Relaxed structures: Fm-3m Pt(100) on P42/m La2Pd2O5(100)

10 cells of Pt(100) on 2 of La2Pd2O5(100), with [011] along [001]; the film is strained by +0.8% and −4.0% in the plane and +2.3% along its normal. The learned potential PET-MAD placed the film on the substrate, for up to three pairs of terminations. DFT then relaxed up to 6 Å on each side of the interface, with the rest of the substrate held and the rest of the film rigid, and the same atoms of each slab alone.

The interface (La32O80Pd32Pt60), relaxed in r2SCAN+rVV10:
204
Lattice="5.6108 0 0 0 13.3557 0 0 0 51.2" pbc="T T F"
O 4.082 0.408 6.537
O 4.082 7.086 6.537
La 5.45 1.923 7.242
La 5.45 8.601 7.242
O 4.24 3.913 7.811
O 1.417 3.99 7.761
O 4.24 10.591 7.811
O 1.417 10.667 7.761
La 2.979 5.958 8.068
La 2.979 12.636 8.068
Pd 2.761 2.702 8.528
Pd 2.761 9.38 8.528
O 1.38 1.311 9.057
Pd 0.048 4.626 9.095
O 1.38 7.989 9.057
Pd 0.048 11.304 9.095
O 4.141 1.349 9.184
O 4.141 8.027 9.184
O 4.185 5.35 10.328
O 4.185 12.028 10.328
Pd 5.609 2.057 10.406
O 1.47 5.348 10.365
Pd 5.609 8.735 10.406
O 1.47 12.026 10.365
Pd 2.825 3.996 11.019
Pd 2.825 10.674 11.019
La 2.797 0.708 11.313
La 2.797 7.385 11.313
O 1.382 2.719 11.738
O 1.382 9.397 11.738
O 4.261 2.724 11.757
O 4.261 9.402 11.757
La 0 4.918 12.361
La 0 11.596 12.361
O 1.403 0 13.073
O 4.208 0 13.073
O 1.403 6.678 13.073
O 4.208 6.678 13.073
La 0 1.76 13.787
La 0 8.438 13.787
O 1.36 3.973 14.412
O 4.251 3.973 14.412
O 1.36 10.651 14.412
O 4.251 10.651 14.412
La 2.805 5.965 14.833
La 2.805 12.643 14.833
Pd 2.805 2.705 15.138
Pd 2.805 9.383 15.138
O 1.445 1.339 15.778
O 4.165 1.339 15.778
Pd 0 4.614 15.779
O 1.445 8.017 15.778
O 4.165 8.017 15.778
Pd 0 11.291 15.779
Pd 0 2.064 17.046
O 1.445 5.339 17.047
O 4.165 5.339 17.047
Pd 0 8.742 17.046
O 1.445 12.017 17.047
O 4.165 12.017 17.047
Pd 2.805 3.973 17.687
Pd 2.805 10.651 17.687
La 2.805 0.713 17.992
La 2.805 7.391 17.992
O 1.36 2.705 18.413
O 4.251 2.705 18.413
O 1.36 9.383 18.413
O 4.251 9.383 18.413
La 0 4.918 19.038
La 0 11.596 19.038
O 1.403 0 19.751
O 4.208 0 19.751
O 1.403 6.678 19.751
O 4.208 6.678 19.751
La 0 1.76 20.464
La 0 8.438 20.464
O 1.36 3.973 21.09
O 4.251 3.973 21.09
O 1.36 10.651 21.09
O 4.251 10.651 21.09
La 2.805 5.965 21.511
La 2.805 12.643 21.511
Pd 2.805 2.705 21.816
Pd 2.805 9.383 21.816
O 1.445 1.339 22.456
O 4.165 1.339 22.456
Pd 0 4.614 22.456
O 1.445 8.017 22.456
O 4.165 8.017 22.456
Pd 0 11.291 22.456
Pd 0 2.064 23.724
O 1.445 5.339 23.724
O 4.165 5.339 23.724
Pd 0 8.742 23.724
O 1.445 12.017 23.724
O 4.165 12.017 23.724
Pd 2.805 3.973 24.365
Pd 2.805 10.651 24.365
La 2.805 0.713 24.669
La 2.805 7.391 24.669
O 1.36 2.705 25.091
O 4.251 2.705 25.091
O 1.36 9.383 25.091
O 4.251 9.383 25.091
La 0 4.918 25.716
La 0 11.596 25.716
O 1.403 0 26.429
O 4.208 0 26.429
O 1.403 6.678 26.429
O 4.208 6.678 26.429
La 0 1.76 27.142
La 0 8.438 27.142
O 1.356 3.976 27.784
O 4.257 3.981 27.787
O 4.246 10.646 27.792
O 1.34 10.652 27.786
La 2.81 5.995 28.22
La 2.805 12.654 28.198
Pd 2.808 2.691 28.481
Pd 2.787 9.371 28.502
O 1.482 1.294 29.115
O 4.14 1.294 29.099
Pd 0.005 4.658 29.139
O 1.444 7.993 29.144
O 4.115 7.986 29.133
Pd 5.605 11.328 29.144
Pd 5.61 1.999 30.3
Pd 5.568 8.697 30.343
O 1.459 5.402 30.419
O 4.186 5.404 30.447
O 1.438 12.073 30.414
O 4.188 12.082 30.471
Pd 2.823 3.997 30.944
Pd 2.804 10.684 30.973
La 2.784 0.728 31.47
O 4.201 2.644 31.587
O 1.421 2.659 31.564
La 2.659 7.415 31.558
O 4.162 9.336 31.642
O 1.379 9.381 31.623
La 0.027 4.502 32.247
La 0.021 11.222 32.283
O 0.571 6.725 33.101
O 1.385 13.276 33.206
Pt 4.377 6.726 34.173
Pt 1.498 1.402 34.654
Pt 1.827 6.681 34.681
Pt 4.418 9.346 34.749
Pt 1.694 11.963 34.748
Pt 4.305 1.363 34.794
Pt 1.582 4.012 34.845
Pt 1.604 9.342 34.759
Pt 4.364 12.044 34.813
Pt 4.336 4.054 34.858
Pt 0.161 0.01 36.743
Pt 0.164 5.388 36.709
Pt 2.982 5.382 36.741
Pt 0.178 7.995 36.663
Pt 3.015 8.011 36.704
Pt 0.166 10.675 36.746
Pt 2.946 0.023 36.795
Pt 0.15 2.678 36.764
Pt 2.929 2.659 36.788
Pt 2.95 10.691 36.755
Pt 4.359 4.031 38.742
Pt 1.562 6.694 38.7
Pt 4.382 6.694 38.708
Pt 4.364 9.344 38.729
Pt 1.556 9.353 38.746
Pt 1.549 12.027 38.74
Pt 4.363 12.014 38.742
Pt 1.536 1.339 38.762
Pt 4.357 1.35 38.755
Pt 1.551 4.018 38.757
Pt 0.151 0.009 40.734
Pt 2.957 0.009 40.734
Pt 0.151 2.68 40.734
Pt 2.957 2.68 40.734
Pt 0.151 5.351 40.734
Pt 2.957 5.351 40.734
Pt 0.151 8.022 40.734
Pt 2.957 8.022 40.734
Pt 0.151 10.693 40.734
Pt 2.957 10.693 40.734
Pt 1.554 1.343 42.738
Pt 4.36 1.343 42.738
Pt 1.554 4.014 42.738
Pt 4.36 4.014 42.738
Pt 1.554 6.686 42.738
Pt 4.36 6.686 42.738
Pt 1.554 9.357 42.738
Pt 4.36 9.357 42.738
Pt 1.554 12.028 42.738
Pt 4.36 12.028 42.738
Pt 0.151 0.01 44.696
Pt 2.957 0.01 44.696
Pt 0.151 2.681 44.696
Pt 2.957 2.681 44.696
Pt 0.151 5.352 44.696
Pt 2.957 5.352 44.696
Pt 0.151 8.024 44.696
Pt 2.957 8.024 44.696
Pt 0.151 10.695 44.696
Pt 2.957 10.695 44.696

The strained slab of Fm-3m Pt(100) alone (Pt60), relaxed in r2SCAN+rVV10:
60
Lattice="5.6108 0 0 0 13.3557 0 0 0 23.04" pbc="T T F"
Pt 1.568 1.368 6.578
Pt 4.374 1.368 6.578
Pt 1.565 4.039 6.578
Pt 4.371 4.039 6.578
Pt 1.564 6.71 6.578
Pt 4.369 6.71 6.578
Pt 1.567 9.381 6.578
Pt 4.371 9.381 6.578
Pt 1.567 12.053 6.578
Pt 4.372 12.053 6.578
Pt 0.165 0.032 8.531
Pt 2.97 0.032 8.53
Pt 0.164 2.703 8.531
Pt 2.969 2.703 8.53
Pt 0.162 5.374 8.53
Pt 2.968 5.374 8.531
Pt 0.162 8.046 8.53
Pt 2.968 8.046 8.531
Pt 0.164 10.717 8.53
Pt 2.969 10.717 8.531
Pt 1.567 1.367 10.518
Pt 4.372 1.367 10.518
Pt 1.565 4.038 10.518
Pt 4.371 4.038 10.518
Pt 1.565 6.709 10.518
Pt 4.37 6.709 10.518
Pt 1.565 9.38 10.518
Pt 4.371 9.38 10.518
Pt 1.566 12.051 10.518
Pt 4.372 12.051 10.518
Pt 0.163 0.03 12.518
Pt 2.969 0.03 12.518
Pt 0.163 2.701 12.518
Pt 2.969 2.701 12.518
Pt 0.163 5.372 12.518
Pt 2.969 5.372 12.518
Pt 0.163 8.043 12.518
Pt 2.969 8.043 12.518
Pt 0.163 10.714 12.518
Pt 2.969 10.714 12.518
Pt 1.566 1.365 14.523
Pt 4.371 1.365 14.523
Pt 1.566 4.036 14.523
Pt 4.371 4.036 14.523
Pt 1.566 6.707 14.523
Pt 4.371 6.707 14.523
Pt 1.566 9.378 14.523
Pt 4.371 9.378 14.523
Pt 1.566 12.049 14.523
Pt 4.371 12.049 14.523
Pt 0.163 0.032 16.48
Pt 2.969 0.032 16.48
Pt 0.163 2.703 16.48
Pt 2.969 2.703 16.48
Pt 0.163 5.374 16.48
Pt 2.969 5.374 16.48
Pt 0.163 8.045 16.48
Pt 2.969 8.045 16.48
Pt 0.163 10.716 16.48
Pt 2.969 10.716 16.48
